Relaxed surfaces of Li2CaGeO4 (I-42m)

Miller indices refer to the conventional cell with roughly a = 5.1 Å, c = 6.6 Å. A slab's termination, or an adsorbate's site, needn't be the most stable one. Unless it was free, the lattice is the bulk crystal's, which may come from another functional.

A (100) slab (5 Ca, 5 Ge, 10 Li and 20 O atoms), relaxed in r2SCAN:
40
Lattice="5.105 0 0 0 6.6827 0 0 0 27.2966" pbc="T T F"
O 4.361 1.99 7.585
O 0.744 4.693 7.585
Ge 0 3.341 8.385
Ca 0 0 8.452
Li 2.86 1.982 8.705
Li 2.245 4.7 8.705
O 1.2 2.556 9.482
O 3.905 4.126 9.482
O 3.652 0.909 10.074
O 1.453 5.773 10.074
Li 0.046 1.706 11.021
Li 5.059 4.977 11.021
Ge 2.553 0 11.096
Ca 2.553 3.341 11.192
O 1.547 1.031 12.119
O 3.558 5.652 12.119
O 4.091 2.336 12.618
O 1.015 4.346 12.618
Ca 0 0 13.648
Li 2.553 1.659 13.648
Ge 0 3.341 13.648
Li 2.553 5.023 13.648
O 1.015 2.336 14.679
O 4.091 4.346 14.679
O 3.558 1.031 15.177
O 1.547 5.652 15.177
Ca 2.553 3.341 16.105
Ge 2.553 0 16.201
Li 5.059 1.706 16.276
Li 0.046 4.977 16.276
O 1.453 0.909 17.222
O 3.652 5.773 17.222
O 3.905 2.556 17.814
O 1.2 4.126 17.814
Li 2.245 1.982 18.592
Li 2.86 4.7 18.592
Ca 0 0 18.844
Ge 0 3.341 18.912
O 0.744 1.99 19.712
O 4.361 4.693 19.712

A (100) slab (7 Ca, 7 Ge, 14 Li and 28 O atoms), relaxed in r2SCAN with the first 20 atoms held:
56
Lattice="5.105 0 0 0 6.6827 0 0 0 32.4017" pbc="T T F"
Ca 0 0 13.648
Li 2.553 1.671 13.648
Ge 0 3.341 13.648
Li 2.553 5.012 13.648
O 1.033 2.362 14.682
O 4.072 4.321 14.682
O 3.586 0.979 15.168
O 1.519 5.704 15.168
Ge 2.553 0 16.201
Li 0 1.671 16.201
Ca 2.553 3.341 16.201
Li 0 5.012 16.201
O 1.519 0.979 17.234
O 3.586 5.704 17.234
O 4.072 2.362 17.72
O 1.033 4.321 17.72
Ca 0 0 18.753
Li 2.553 1.671 18.753
Ge 0 3.341 18.753
Li 2.553 5.012 18.753
O 4.361 1.99 7.588
O 0.744 4.693 7.588
Ge 0 3.341 8.388
Ca 0 0 8.455
Li 2.861 1.982 8.708
Li 2.244 4.7 8.708
O 1.202 2.557 9.485
O 3.903 4.126 9.485
O 3.653 0.907 10.077
O 1.452 5.775 10.077
Li 0.049 1.704 11.02
Li 5.056 4.978 11.02
Ge 2.553 0 11.1
Ca 2.553 3.341 11.196
O 1.549 1.036 12.121
O 3.556 5.647 12.121
O 4.097 2.33 12.62
O 1.008 4.352 12.62
O 1.008 2.33 19.782
O 4.097 4.352 19.782
O 3.556 1.036 20.281
O 1.549 5.647 20.281
Ca 2.553 3.341 21.206
Ge 2.553 0 21.301
Li 5.056 1.704 21.381
Li 0.049 4.978 21.381
O 1.452 0.907 22.325
O 3.653 5.775 22.325
O 3.903 2.557 22.916
O 1.202 4.126 22.916
Li 2.244 1.982 23.693
Li 2.861 4.7 23.693
Ca 0 0 23.947
Ge 0 3.341 24.014
O 0.744 1.99 24.814
O 4.361 4.693 24.814
